Relaxed structures: Cr3Ca on amorphous ZrO2

The learned potential PET-MAD made the oxide and the electrode by melting and quenching. DFT then relaxed the atoms toward forces of 0.1 eV/Å.

A periodic stack of oxide and electrode (Ca15Cr46O84Zr42), relaxed in r2SCAN:
187
Lattice="10.5 0 0 0 10.5 0 0 0 25.0081" pbc="T T T"
Zr 4.777 6.595 0.037
Zr 4.263 2.841 0.105
Zr 0.531 2.743 0.328
O 9.501 5.745 0.332
Zr 0.117 9.984 0.333
Zr 1.04 6.267 0.366
O 7.898 8.022 0.56
Zr 5.251 10.079 0.662
O 6.266 3.137 1.043
O 1.205 4.401 1.207
O 0.481 8.111 1.237
O 1.229 1.003 1.345
Zr 7.969 1.405 1.304
Zr 7.805 4.772 1.294
O 9.05 3.154 1.374
O 4.37 1.259 1.479
O 9.069 10.223 1.784
O 3.72 3.581 1.995
O 2.34 6.487 1.979
O 5.167 6.899 1.955
O 3.674 9.431 2.143
O 6.384 9.466 2.221
Zr 8.265 8.375 2.441
O 8.487 6.239 2.58
Zr 2.704 0.61 2.71
O 6.936 1.539 3.099
Zr 2.227 4.628 3.083
Zr 5.343 2.926 3.172
O 6.713 4.49 3.179
Zr 1.397 7.822 3.289
Zr 5.066 8.293 3.427
O 1.112 3.102 3.8
O 9.92 8.301 3.811
O 1.438 9.961 3.768
O 3.843 1.514 4.13
O 7.033 7.753 4.119
O 9.426 1.192 4.294
O 1.255 6.039 4.261
O 3.22 8.008 4.332
Zr 7.756 5.72 4.424
O 3.811 4.345 4.457
Zr 7.545 0.995 5.065
O 5.773 10.054 5.075
Zr 10.369 9.885 5.211
O 5.969 2.552 5.311
Zr 10.369 2.798 5.358
O 9.218 4.659 5.357
O 8.366 9.694 5.737
Zr 4.522 0.92 6
O 1.104 8.444 6.15
Zr 6.58 8.281 6.206
O 0.459 1.044 6.312
O 7.082 6.252 6.33
Zr 3.26 8.097 6.345
O 8.403 2.359 6.43
Zr 3.305 4.232 6.36
Ca 0.428 6.087 6.36
O 1.261 3.879 6.642
Zr 7.012 3.983 6.608
O 2.941 6.19 6.998
O 3.388 10.072 7.048
O 3.533 2.317 7.157
O 5.115 4.415 7.39
O 5.124 8.122 7.662
Ca 1.827 0.994 7.944
Ca 8.466 1.625 8.645
Ca 4.684 6.191 8.747
Ca 5.013 2.705 9.015
Ca 4.013 9.585 9.548
Ca 7.119 8.867 9.628
Ca 1.223 3.847 9.691
Ca 0.203 8.45 9.75
Ca 8.537 5.323 10.199
Cr 0.299 0.837 11.117
Cr 2.476 1.165 11.32
Cr 2.497 6.318 11.41
Cr 4.925 4.896 11.516
Cr 8.487 0.457 11.562
Cr 6.804 2.829 11.597
Cr 6.318 0.653 11.72
Cr 6.525 6.538 11.848
Cr 4.524 2.236 11.876
Cr 9.284 2.934 11.927
Cr 4.345 7.596 12.032
Cr 3.01 3.932 12.11
Cr 2.035 8.625 12.075
Cr 8.315 8.165 12.17
Cr 0.551 4.93 12.446
Cr 0.094 7.215 12.524
Cr 1.024 2.552 12.555
Cr 10.108 9.46 12.659
Cr 3.935 10.222 12.658
Cr 6.146 9.051 12.758
Cr 6.923 4.52 13.147
Cr 8.809 5.845 13.176
Cr 1.55 0.063 13.415
Cr 4.44 5.735 13.414
Cr 9.677 1.3 13.514
Cr 2.191 6.492 13.533
Cr 7.313 2.231 13.727
Cr 7.716 10.397 13.83
Cr 3.139 1.928 13.864
Cr 4.884 3.406 13.909
Cr 6.444 7.082 13.864
Cr 5.218 0.758 14.087
Cr 9.479 3.691 14.073
Cr 3.679 8.572 14.071
Cr 1.826 4.172 14.31
Cr 8.675 8.016 14.371
Cr 1.087 8.469 14.622
Cr 10.499 6.109 14.949
Cr 0.882 1.866 15.036
Cr 9.919 10.012 15.039
Cr 3.148 10.424 15.352
Cr 2.773 2.408 15.955
Cr 0.255 3.935 15.962
Ca 7.599 5.313 15.985
Cr 10.094 8.111 16.302
Ca 3.299 5.702 16.396
Ca 8.805 1.699 16.5
Ca 5.929 9.01 16.495
Cr 1.088 0.105 16.652
Cr 2.214 8.846 16.673
Ca 5.549 2.184 16.939
O 9.981 3.666 18.016
O 4.777 6.533 18.046
Zr 1.343 2.709 18.134
Zr 10.356 5.806 18.078
O 5.334 0.222 18.224
O 9.896 7.801 18.186
Zr 3.245 0.182 18.271
O 7.988 5.467 18.261
O 7.742 1.737 18.418
O 3.435 2.407 18.422
O 1.935 5.695 18.356
O 5.915 3.675 18.573
O 1.095 0.717 18.659
O 6.911 8.558 18.688
O 2.434 8.672 18.851
Zr 6.442 6.681 19.131
Zr 0.261 9.333 19.082
Zr 7.867 3.634 19.344
Zr 6.934 0.111 19.442
Zr 3.213 6.794 19.497
O 8.91 10.007 19.895
Zr 4.628 3.106 20.096
O 10.241 5.872 20.141
O 3.846 4.932 20.387
O 5.039 7.532 20.432
O 6.461 2.095 20.592
O 6.822 5.088 20.624
O 9.262 3.362 20.983
O 3.62 1.545 21.075
O 0.366 8.795 21.183
O 6.112 10.124 21.331
O 2.551 6.899 21.457
Zr 10.384 5.079 21.866
Zr 8.924 9.374 21.852
O 0.69 1.126 22.136
O 1.723 4.272 22.071
Zr 5.233 8.467 22.171
O 3.373 9.396 22.161
O 4.965 3.537 22.341
O 8.18 0.622 22.405
Zr 3.369 5.183 22.441
O 7.522 8.073 22.419
Zr 6.225 1.487 22.562
Zr 9.534 2.125 22.591
Zr 6.67 4.845 22.642
Zr 2.644 0.912 22.715
O 8.534 5.555 22.671
Zr 1.641 8.269 22.726
O 5.181 6.391 22.814
O 7.427 2.977 23.194
O 0.303 6.656 23.317
O 10.327 3.605 23.678
O 9.801 8.955 23.695
O 4.593 1.078 23.801
Zr 8.695 7.1 24.04
O 1.763 9.882 24.064
O 2.69 6.857 24.151
O 2.384 2.373 24.304
O 5.036 8.539 24.349
O 4.038 4.752 24.52
O 9.666 1.23 24.685
O 6.781 5.686 24.716
O 6.827 0.584 24.908

A periodic stack of oxide and electrode (Ca15Cr46O84Zr42), relaxed in r2SCAN:
187
Lattice="10.5 0 0 0 10.5 0 0 0 25.6154" pbc="T T T"
Zr 1.215 3.467 0.022
O 7.375 9.761 0.148
Zr 8.608 3.034 0.603
O 1.793 1.498 0.691
O 4.462 1.54 0.945
O 10.138 4.781 0.949
O 2.555 6.818 0.891
Zr 8.668 8.717 1.294
O 7.467 4.53 1.444
O 10.285 7.303 1.44
O 7.207 1.659 1.567
Zr 1.575 8.613 1.609
O 2.653 3.88 1.69
O 9.963 2.278 1.771
O 10.403 9.82 1.818
O 5.164 5.645 1.862
Zr 3.01 1.86 2.32
Zr 3.222 5.634 2.479
O 2.589 10.164 2.543
O 7.729 7.151 2.573
Zr 9.844 5.802 2.785
Zr 10.258 0.889 3.155
Zr 6.557 4.931 3.22
O 8.187 9.722 3.188
O 2.456 7.629 3.443
Zr 6.811 1.113 3.506
O 1.163 5.22 3.535
O 5.713 9.864 3.508
O 1.343 2.136 3.648
O 6.034 3.093 3.592
O 8.617 4.747 3.901
O 4.099 1.336 3.998
Zr 6.882 8.205 4.081
Zr 3.764 9.516 4.101
O 8.663 1.613 4.237
O 4.149 4.822 4.279
O 9.93 7.16 4.495
O 4.882 7.848 4.699
O 6.648 6.059 4.933
O 0.388 10.377 4.924
Zr 1.176 3.704 5.13
Zr 1.404 6.675 5.207
Zr 4.78 2.877 5.293
O 6.353 1.624 5.609
O 7.884 8.063 5.813
Zr 8.604 5.811 5.928
Zr 9.754 9.034 5.876
O 3.07 9.918 5.874
O 2.775 2.744 6.082
Zr 4.814 6.154 6.086
O 0.108 5.206 6.174
Zr 8.394 2.045 6.316
O 0.015 2.45 6.323
Zr 1.635 0.851 6.428
O 7.874 4.002 6.47
O 2.912 6.581 6.565
O 8.442 10.468 6.691
O 5.012 4.22 6.907
O 0.626 7.91 6.925
O 5.321 7.241 7.62
Ca 3.374 8.557 7.678
O 8.392 6.291 7.912
Ca 7.178 8.412 8.002
Cr 9.371 0.193 8.29
Ca 3.23 3.482 8.285
Cr 10.444 2.115 8.375
Ca 0.566 6.055 8.393
Ca 7.02 4.457 8.482
Cr 0.463 9.156 8.463
Cr 1.515 0.628 9.062
Cr 8.863 2.241 9.925
Cr 8.655 6.69 9.932
Ca 4.698 0.642 10.263
Cr 9.8 8.613 10.323
Cr 1.821 9.085 10.323
Cr 7.96 10.421 10.283
Cr 1.06 2.865 10.373
Cr 9.938 4.222 10.558
Cr 10.309 0.433 10.79
Ca 4.516 6.786 10.857
Cr 7.596 7.761 11.28
Cr 2.272 4.458 11.492
Cr 1.438 7.082 11.471
Cr 1.803 0.921 11.798
Cr 7.957 1.114 11.859
Cr 9.723 6.638 12.022
Cr 3.062 9.216 12.085
Cr 9.966 2.543 12.237
Ca 7.484 4.479 12.227
Cr 8.903 9.515 12.492
Cr 0.692 8.976 12.646
Cr 0.271 4.748 12.735
Cr 1.679 2.812 13.126
Cr 2.643 5.643 13.169
Ca 5.956 9.649 13.243
Cr 10.479 0.764 13.543
Ca 4.521 2.608 13.457
Cr 8.446 7.495 13.572
Cr 2.478 0.208 13.733
Cr 2.791 7.939 13.789
Cr 0.572 6.9 14.038
Cr 8.464 1.412 14.196
Cr 10.037 3.127 14.725
Cr 9.277 5.268 14.656
Ca 5.486 6.423 14.657
Cr 1.394 4.528 14.912
Cr 8.822 9.635 14.855
Cr 0.835 9.473 15.087
Cr 1.658 1.711 15.299
Cr 2.075 7.047 15.677
Cr 9.879 7.696 15.701
Cr 9.876 0.998 16.116
Ca 3.873 9.811 16.19
Cr 0.117 5.429 16.388
Ca 3.755 3.696 16.93
Ca 7.692 2.924 17.01
Cr 9.199 9.529 17.061
Cr 0.455 2.846 17.169
Cr 0.971 8.256 17.217
Cr 1.244 0.315 17.276
Ca 8.118 6.599 17.916
O 0.075 4.614 18.16
O 4.496 9.452 18.239
O 7.926 9.004 18.481
Cr 10.475 1.226 18.632
O 2.836 4.362 18.807
O 5.105 2.989 19.007
Zr 1.589 5.896 19.017
O 7.883 3.8 19.102
O 1.333 7.974 19.115
Zr 2.651 9.583 19.335
Zr 6.053 9.075 19.373
Zr 9.92 8.922 19.62
O 9.184 6.929 19.803
Zr 9.805 3.712 19.932
Zr 3.317 2.795 20.026
O 9.488 0.491 20.238
O 6.338 7.177 20.191
O 6.349 0.132 20.546
O 2.984 0.783 20.545
Zr 6.423 3.435 20.535
O 0.567 5.186 20.668
O 2.896 6.456 20.778
O 4.356 8.924 20.761
O 0.939 9.411 21.157
Zr 0.86 0.951 21.48
O 4.82 2.266 21.515
O 5.374 4.829 21.489
Zr 8.103 6.665 21.502
O 8.289 4.622 21.565
Zr 4.702 6.926 21.646
O 8.737 8.739 21.618
O 2.647 3.733 21.741
Zr 8.074 0.236 21.794
O 7.538 2.217 21.837
O 10.272 2.755 21.815
Zr 4.556 0.155 22.074
Zr 1.698 5.594 22.334
O 9.858 0.234 22.926
O 9.716 6.69 22.886
O 6.607 7.099 22.863
O 2.619 0.382 22.997
Zr 10.447 8.716 22.986
Zr 8.771 3.255 23.145
O 6.533 10.174 23.097
Zr 4.259 3.533 23.171
O 1.658 7.557 23.221
O 4.401 8.448 23.158
O 3.589 5.802 23.288
O 4.818 1.535 23.87
O 0.93 5.13 24.281
O 2.722 2.957 24.403
Zr 6.28 8.528 24.37
O 5.571 4.215 24.512
O 7.634 2.149 24.584
O 8.34 4.781 24.558
Zr 3.215 7.546 24.579
O 10.099 2.757 24.704
Zr 3.133 0.723 24.944
O 9.911 8.433 24.89
Zr 9.768 6.278 24.971
O 4.84 9.876 25.215
O 5.109 7.111 25.303
Zr 6.174 0.976 25.451
O 7.786 7.173 25.474
O 2.276 9.242 25.452
Zr 6.405 5.564 25.603

A periodic stack of oxide and electrode (Ca15Cr46O84Zr42), relaxed in r2SCAN:
187
Lattice="10.5 0 0 0 10.5 0 0 0 25.4842" pbc="T T T"
Zr 3.987 0.591 0.007
O 2.497 2.285 0.012
Zr 7.33 2.094 0.168
O 1.173 8.358 0.157
O 8.894 3.537 0.341
Zr 3.831 4.038 0.28
O 6.817 7.213 0.259
O 5.218 2.423 0.374
Zr 6.773 9.284 0.513
O 2.519 5.497 0.796
O 5.557 5.053 0.868
O 8.28 0.395 1.065
O 0.424 1.033 1.087
O 2.746 10.104 1.293
O 5.668 0.285 1.527
O 0.558 3.714 1.71
O 0.343 6.54 1.843
O 5.009 8.301 1.875
O 8.11 5.755 2.02
O 10 9.127 1.953
O 7.231 2.771 2.128
Zr 6.016 6.626 2.099
Zr 1.615 8.562 2.249
Zr 2.22 1.414 2.263
O 3.361 3.445 2.32
O 7.366 8.467 2.533
Zr 5.216 2.146 2.579
Zr 8.999 3.859 2.613
Zr 1.757 5.093 2.833
Zr 8.983 0.326 3.043
O 2.687 6.963 3.032
Zr 9.199 7.468 3.004
Zr 5.488 9.611 3.409
O 1.411 10.203 3.45
O 9.793 2.106 3.516
O 4.043 0.714 3.553
O 6.99 0.589 3.831
O 10.416 4.838 4.043
O 5.417 6.471 4.102
O 0.409 7.691 4.152
O 1.93 2.089 4.331
O 5.159 3.146 4.392
O 7.966 4.103 4.394
O 3.862 8.884 4.445
O 9.057 9.37 4.463
O 2.675 5.061 4.772
O 8.294 6.829 4.782
Zr 3.178 7.085 5.108
Zr 2.635 10.433 5.151
O 6.376 8.993 5.316
Zr 0.098 2.122 5.481
Zr 3.262 3.164 5.581
Zr 6.606 3.448 5.709
Zr 9.334 5.306 5.749
Zr 6.405 7.012 5.696
Zr 7.704 0.033 5.851
Zr 10.453 8.674 5.909
O 0.722 0.257 6.038
O 2.04 8.489 6.13
O 3.664 1.185 6.287
O 9.422 3.462 6.644
O 4.552 6.835 6.629
O 1.6 3.123 6.697
O 7.187 5.272 6.673
O 6.974 1.736 6.767
O 4.794 3.641 6.896
O 10.234 6.782 6.892
O 8.897 9.495 7.111
Ca 4.97 1.585 8.058
Ca 4.722 5.274 8.337
Ca 8.254 3.202 8.67
Ca 1.307 2.992 8.904
Ca 0.466 6.788 9.225
Ca 8.828 10.056 9.27
Ca 3.975 8.679 9.649
Ca 7.503 6.505 10.601
Cr 2.105 0.646 10.845
Cr 5.752 3.469 10.797
Cr 4.304 0.986 10.86
Cr 6.593 1.242 11.033
Cr 3.613 3.176 11.062
Cr 9.628 1.723 11.3
Cr 10.007 4.492 11.419
Cr 4.198 5.426 11.381
Cr 1.83 5.215 11.624
Cr 0.543 9.031 11.644
Cr 6.315 9.476 11.666
Cr 7.91 3.345 11.811
Cr 1.296 2.89 11.908
Cr 8.712 9.204 12.044
Cr 2.561 7.357 12.073
Cr 2.896 9.619 12.296
Cr 10.288 7.035 12.641
Cr 5.274 7.856 12.567
Cr 0.332 0.447 12.844
Cr 2.982 1.492 12.759
Cr 7.889 0.911 12.873
Cr 5.505 2.478 12.865
Cr 6.306 5.102 12.921
Cr 5.06 0.097 13.232
Cr 7.657 7.537 13.223
Cr 9.796 2.711 13.33
Cr 3.297 3.944 13.405
Cr 8.933 5.245 13.371
Cr 4.328 5.96 13.539
Cr 0.815 4.67 13.735
Cr 1.164 8.71 13.967
Cr 2.121 6.626 14.05
Cr 9.31 9.21 14.139
Cr 7.686 3.356 14.155
Cr 3.853 8.549 14.27
Cr 6.969 9.433 14.33
Cr 1.593 2.367 14.489
Cr 5.398 3.813 14.64
Cr 2.583 10.431 14.664
Cr 8.808 1.103 14.943
Cr 6.566 1.393 14.999
Cr 3.993 1.929 14.976
Cr 0.356 0.444 15.176
Cr 10.28 3.33 15.312
Cr 4.977 10.098 15.674
Ca 6.17 6.81 15.819
Ca 10.027 6.612 15.97
Ca 2.786 4.8 16.42
Cr 5.049 1.516 16.781
Ca 2.293 8.522 17
Ca 7.813 3.407 17.063
Ca 7.808 9.932 17.242
Ca 1.993 1.585 17.615
O 1.285 6.658 18.131
O 4.281 1.657 18.616
O 3.482 4.816 18.702
O 2.216 10.112 18.7
O 6.544 3.936 18.798
O 3.882 8.012 18.848
O 9.74 8.692 19.041
Zr 4.517 9.981 19.035
O 6.528 9.629 19.218
Zr 4.708 3.458 19.445
O 0.56 1.737 19.503
Zr 2.751 6.588 19.625
O 9.36 4.718 19.677
Zr 10.278 6.686 19.698
Zr 0.56 10.102 19.845
Zr 7.475 5.386 19.869
Zr 7.959 8.622 20.263
O 6.491 7.098 20.58
Zr 0.086 3.284 20.655
O 1.451 7.982 20.705
O 1.155 5.16 20.817
O 9.18 10.342 20.933
O 4.229 0.091 21.09
O 3.991 2.891 21.274
O 6.034 4.569 21.301
O 3.646 5.896 21.374
O 9.239 7.2 21.455
O 1.461 10.439 21.577
O 6.633 1.463 21.814
O 9.154 2.683 21.816
Zr 2.865 1.275 22.157
O 1.517 2.873 22.154
Zr 5.408 6.601 22.151
O 7.325 9.14 22.336
Zr 8.527 0.935 22.499
O 4.431 8.295 22.485
Zr 5.668 3.059 22.649
Zr 2.285 4.822 22.587
Zr 1.917 8.689 22.739
Zr 5.536 10.135 22.753
Zr 8.698 7.721 23.291
O 4.511 1.45 23.443
O 7.046 6.325 23.385
O 1.891 6.705 23.449
O 0.007 8.885 23.403
O 4.049 4.365 23.686
O 2.656 10.312 23.753
O 7.092 0.721 24.154
O 9.861 1.216 24.191
O 6.913 3.653 24.166
O 1.042 4.406 24.289
O 9.384 6.255 24.655
O 5.222 9.541 24.693
O 8.499 9.004 24.897
Zr 7.569 5.378 25.187
Zr 0.391 2.728 25.338
Zr 0.892 6.316 25.291
Zr 10.211 9.929 25.398

A periodic stack of oxide and electrode (Ca15Cr46O84Zr42), relaxed in r2SCAN:
187
Lattice="10.5 0 0 0 10.5 0 0 0 24.6816" pbc="T T T"
O 6.056 3.609 0.035
Zr 3.551 9.365 0.043
Zr 7.686 5.039 0.092
O 8.61 2.874 0.181
Zr 7.165 8.508 0.199
O 8.099 10.316 0.199
Zr 6.805 1.596 0.345
Zr 4.198 5.744 0.362
O 2.219 5.886 0.559
O 10.426 1.178 1.026
O 0.536 3.654 1.19
O 8.265 7.127 1.236
O 3.93 7.742 1.177
O 2.619 0.049 1.295
O 10.425 9.049 1.473
O 3.448 3.945 1.641
O 5.297 1.294 1.785
O 0.24 6.388 1.858
O 5.465 5.856 2.007
O 6.13 8.986 2.03
O 8.028 4.41 2.062
Zr 9.373 2.76 2.231
O 7.741 1.486 2.271
Zr 1.651 4.939 2.373
Zr 1.02 0.091 2.508
Zr 3.937 2.349 2.835
Zr 9.564 7.709 2.886
Zr 4.692 7.72 3.105
Zr 6.549 0.105 3.273
Zr 6.693 5.085 3.409
O 2.961 6.372 3.545
O 2.264 1.415 3.575
O 10.176 1.357 3.674
O 10.396 4.006 3.655
O 8.24 9.214 3.767
O 5.224 3.665 3.903
O 8.089 6.539 3.97
O 2.484 3.882 4.121
O 0.494 9.26 4.085
O 5.081 1.16 4.391
O 0.117 6.712 4.534
O 5.507 6.405 4.643
O 5.644 9.07 4.577
Zr 1.012 2.589 4.929
O 7.701 3.948 4.915
Zr 1.998 7.85 4.882
O 7.626 1.015 5.011
Zr 3.82 5.055 5.162
Zr 9.362 10.473 5.169
Zr 9.394 5.221 5.298
Zr 6.218 2.523 5.52
Zr 7.212 7.871 5.454
O 2.765 9.284 6.121
O 0.03 3.908 6.244
O 2.779 6.383 6.192
O 0.207 1.029 6.306
O 8.648 9.016 6.356
Zr 4.675 9.914 6.365
O 5.131 4.075 6.512
O 8.118 6.311 6.597
O 5.513 1.255 7.015
O 5.837 8.285 7.022
Ca 1.558 10.131 7.854
Ca 3.849 2.746 7.964
Ca 10.403 2.629 8.057
Ca 6.531 5.276 8.101
Ca 8.967 7.821 8.237
Ca 2.369 6.083 8.396
Cr 5.967 1.004 8.915
Cr 5.359 8.394 8.903
Cr 4.302 10.135 9.683
Cr 6.906 9.643 9.956
Cr 8.252 1.067 10.137
Cr 6.278 2.78 10.147
Cr 8.595 3.735 10.143
Cr 2.987 8.426 10.448
Cr 0.37 4.767 10.525
Cr 4.773 6.597 10.568
Cr 0.752 7.574 10.585
Cr 9.757 9.74 10.611
Cr 2.088 3.367 10.652
Cr 4.336 4.323 10.678
Cr 9.084 6.147 10.697
Cr 7.119 7.355 10.948
Cr 1.677 10.377 10.909
Cr 3.928 1.93 10.997
Cr 10.471 1.995 11.129
Cr 6.887 4.807 11.35
Cr 2.446 5.99 11.414
Cr 5.823 0.756 11.64
Cr 5.277 8.686 11.556
Cr 7.831 2.159 12.052
Cr 9.236 4.118 12.198
Cr 9.034 8.039 12.229
Cr 7.577 9.815 12.167
Cr 3.423 10.297 12.175
Cr 9.827 0.332 12.421
Cr 1.14 8.514 12.379
Cr 1.792 1.773 12.636
Cr 5.163 6.023 12.641
Cr 5.621 3.201 12.693
Cr 0.12 6.242 12.745
Cr 3.47 3.868 12.826
Cr 1.16 3.962 12.784
Cr 3.709 7.828 12.931
Cr 7.916 6.107 13.121
Cr 6.463 7.982 13.411
Cr 4.252 1.548 13.571
Cr 2.372 6.088 13.566
Cr 9.904 2.333 13.746
Cr 5.464 10.126 13.704
Cr 7.283 1.431 13.931
Cr 7.528 3.832 13.971
Cr 9.766 4.465 14.385
Ca 2.038 10.047 14.79
Ca 8.732 9.386 14.96
Ca 4.781 5.141 15.414
Ca 1.833 3.038 15.691
Ca 0.983 6.544 16.094
Ca 7.841 6.083 16.238
Ca 5.533 1.68 16.537
Ca 5.223 8.54 16.479
Ca 9.131 2.312 16.592
O 5.343 6.421 17.37
O 0.576 2.509 17.938
O 7.439 1.916 18.018
O 0.513 9.49 18.019
O 5.473 10.448 18.045
O 3.017 8.08 18.187
O 2.904 0.944 18.309
O 5.023 3.346 18.281
O 0.538 6.28 18.317
O 7.63 5.467 18.366
Zr 3.849 6.26 18.704
Zr 7.469 10.267 18.685
Zr 6.989 3.636 18.93
Zr 0.884 0.75 19.018
Zr 0.416 4.33 18.955
Zr 6.813 7.112 19.209
Zr 1.022 8.029 19.233
Zr 4.083 9.632 19.332
Zr 3.597 2.499 19.438
O 2.523 4.398 19.422
O 9.387 0.753 19.644
O 8.278 8.56 19.565
O 9 3.76 19.844
O 5.343 6.005 20.285
O 2.118 9.575 20.266
O 1.692 1.922 20.514
O 2.644 6.853 20.542
O 7.024 0.042 20.713
O 4.308 0.869 20.655
O 6.646 2.922 20.776
O 0.46 4.989 20.925
O 4.933 8.687 21.003
O 0.165 8.167 21.108
O 7.929 6.633 21.228
Zr 8.407 1.604 21.269
O 3.814 3.337 21.344
Zr 2.401 4.959 21.647
Zr 8.695 8.676 21.594
Zr 9.033 4.934 21.694
Zr 2.241 8.293 22.052
Zr 5.551 6.973 22.204
Zr 5.492 10.447 22.245
Zr 2.652 1.619 22.327
O 9.488 2.946 22.332
O 9.247 0.011 22.362
Zr 5.578 3.378 22.574
O 7.269 4.615 22.747
O 6.841 8.659 22.703
O 3.269 10.089 22.738
O 1.524 6.433 22.841
O 6.909 1.515 22.907
O 1.803 3.484 23.033
O 4.39 5.164 22.966
O 4.468 1.781 23.278
O 3.913 7.648 23.257
O 0.966 1.041 23.396
O 9.324 8.181 23.661
O 9.598 5.325 23.794
O 1.397 8.747 23.971
Zr 0.136 2.81 24.052
O 6.263 6.593 24.228
O 5.459 10.007 24.331
Zr 10.123 10.082 24.262
Zr 0.42 6.872 24.501

A periodic stack of oxide and electrode (Ca15Cr46O84Zr42), relaxed in r2SCAN:
187
Lattice="10.5 0 0 0 10.5 0 0 0 24.7608" pbc="T T T"
Zr 9.316 0.102 0.126
Zr 1.786 2.437 0.082
Zr 7.057 2.739 0.434
Zr 9.498 5.454 0.398
O 2.99 3.935 0.588
O 0.404 9.312 0.701
O 0.687 6.412 0.898
O 3.361 6.381 1.045
O 5.613 9.446 0.98
O 0.263 1.336 1.129
O 0.462 3.866 1.125
O 6.035 6.855 1.079
O 2.925 1.07 1.192
O 2.875 8.883 1.416
O 5.662 1.529 1.522
O 8.387 4.073 1.475
O 5.666 4.179 1.514
O 8.255 9.265 1.531
O 8.226 1.37 1.683
Zr 1.955 5.123 2.014
O 8.843 6.52 2.042
Zr 4.552 7.884 2.074
Zr 1.557 10.338 2.138
Zr 6.773 10.443 2.483
Zr 9.744 2.573 2.609
Zr 7.026 5.651 2.585
Zr 9.024 8.238 3.22
O 3.281 4.107 3.316
O 0.924 1.468 3.474
Zr 5.223 3.097 3.466
O 5.339 9.199 3.512
O 5.076 6.492 3.553
O 0.233 9.414 3.605
O 0.438 4.098 3.682
O 2.066 6.451 3.735
O 7.008 4.091 3.823
O 2.654 9.791 3.906
O 7.462 7.141 3.966
O 6.072 1.247 4.098
O 7.983 9.775 4.102
O 3.687 1.835 4.366
O 9.053 1.775 4.396
Zr 1.986 2.884 4.547
O 10.173 7.281 4.878
Zr 1.718 8.19 4.901
Zr 4.267 10.487 4.939
Zr 3.74 5.64 5.021
Zr 0.004 0.45 5.25
O 5.035 4.083 5.295
Zr 6.01 7.851 5.277
Zr 0.189 5.406 5.369
O 3.806 8.049 5.515
Zr 7.412 0.917 5.702
O 2.074 4.399 5.929
O 6.015 9.851 6.023
O 1.162 1.806 6.118
O 9.112 4.744 6.257
O 0.876 9.363 6.291
Zr 6.903 4.725 6.356
O 7.18 2.696 6.601
O 7.369 7.042 6.594
O 9.012 0.078 6.657
O 3.586 0.211 6.81
Ca 9.408 8.056 7.105
Cr 4.006 6.99 7.282
Cr 2.325 5.629 7.534
Ca 2.958 2.283 7.724
Cr 5.248 10.45 7.814
Cr 6.345 6.806 8.182
Ca 2.208 9.459 8.202
Cr 6.229 2.635 8.306
Ca 9.86 3.993 8.332
Cr 4.67 4.907 8.438
Ca 8.202 0.294 8.881
Cr 6.8 5.045 9.248
Cr 1.099 6.708 9.163
Cr 5.383 8.961 9.366
Cr 3.823 7.124 9.486
Cr 5.309 0.987 9.737
Cr 2.629 4.575 9.697
Cr 8.807 6.354 10.037
Cr 4.755 3.277 10.212
Cr 10.206 8.066 10.301
Cr 7.03 2.979 10.492
Cr 6.594 7.262 10.522
Cr 3.777 10.177 10.934
Cr 2.935 1.813 10.972
Cr 4.931 5.516 10.977
Cr 0.376 5.676 11.049
Cr 8.213 8.76 11.045
Ca 0.352 0.399 11.125
Cr 1.922 8.13 11.1
Cr 8.931 4.085 11.188
Cr 1.093 3.547 11.281
Cr 2.615 5.99 11.499
Cr 6.352 9.732 11.627
Cr 7.652 1.187 11.787
Cr 4.408 7.955 11.835
Cr 7.178 5.367 12.013
Cr 5.432 1.55 12.081
Cr 3.384 3.797 12.204
Cr 8.806 6.75 12.254
Cr 6.407 7.591 12.801
Cr 2.534 9.686 12.804
Cr 9.806 2.455 12.943
Cr 0.717 7.316 12.871
Cr 7.718 3.069 13.012
Cr 5.544 3.667 12.968
Cr 3.444 1.533 13.092
Cr 1.295 2.517 13.289
Cr 10.092 4.777 13.349
Cr 4.589 5.868 13.29
Cr 4.54 9.597 13.381
Cr 1.623 5.147 13.486
Cr 2.757 7.423 13.604
Ca 9.073 9.645 13.876
Ca 6.253 1.233 14.889
Ca 7.535 5.546 14.95
Ca 2.193 0.068 15.634
Ca 3.361 3.736 15.685
Ca 9.904 2.683 15.904
Ca 0.708 6.8 16.169
Ca 4.493 7.022 16.563
Ca 7.124 9.312 17.62
O 2.51 7.194 17.814
O 2.086 0.062 17.898
O 9.874 6.495 18.009
O 4.359 4.898 18.095
O 1.452 4.165 18.236
O 9.908 2.42 18.341
O 6.921 0.922 18.453
Zr 1.511 1.929 18.506
O 8.006 4.169 18.534
O 6.161 6.917 18.458
O 4.765 9.485 18.663
Zr 10.031 4.67 18.987
Zr 6.189 4.963 19.044
Zr 2.711 8.936 18.973
Zr 2.759 5.561 19.198
Zr 8.085 2.207 19.44
O 3.263 2.012 19.468
Zr 5.099 0.936 19.609
O 7.979 8.681 19.637
O 0.77 8.996 19.641
Zr 9.73 7.664 19.684
O 6.031 2.885 19.778
Zr 5.726 8.163 20.143
O 0.88 6.147 20.156
O 3.741 7.16 20.241
O 8.83 6.005 20.549
O 10.332 3.702 20.733
O 8.921 0.869 20.813
O 6.157 10.121 20.812
O 2.603 4.353 20.901
O 3.003 9.654 20.862
O 1.146 1.371 20.973
O 6.155 5.223 21.044
O 4.687 1.666 21.494
O 7.94 3.093 21.519
Zr 2.821 2.433 21.629
Zr 8.052 9.657 21.619
Zr 0.981 9.899 21.585
O 9.794 8.603 21.658
Zr 5.92 3.202 22.038
Zr 0.977 5.161 21.972
O 6.997 7.784 21.998
Zr 9.763 2.299 22.236
Zr 7.813 5.806 22.283
Zr 3.709 8.038 22.424
O 4.211 3.918 22.929
O 1.164 3.203 22.976
O 10.334 0.419 23.087
O 9.684 5.023 23.099
O 2.047 6.429 23.077
O 1.926 9.052 23.113
O 5.04 6.758 23.439
O 4.866 9.422 23.376
O 2.982 1.398 23.473
O 5.948 1.798 23.735
O 6.704 4.377 23.717
O 7.798 9.765 23.663
O 8.741 2.139 24.044
O 8.121 6.754 24.124
Zr 6.522 8.145 24.2
Zr 4.561 0.574 24.585
Zr 4.659 5.065 24.557
Zr 1.844 7.829 24.731
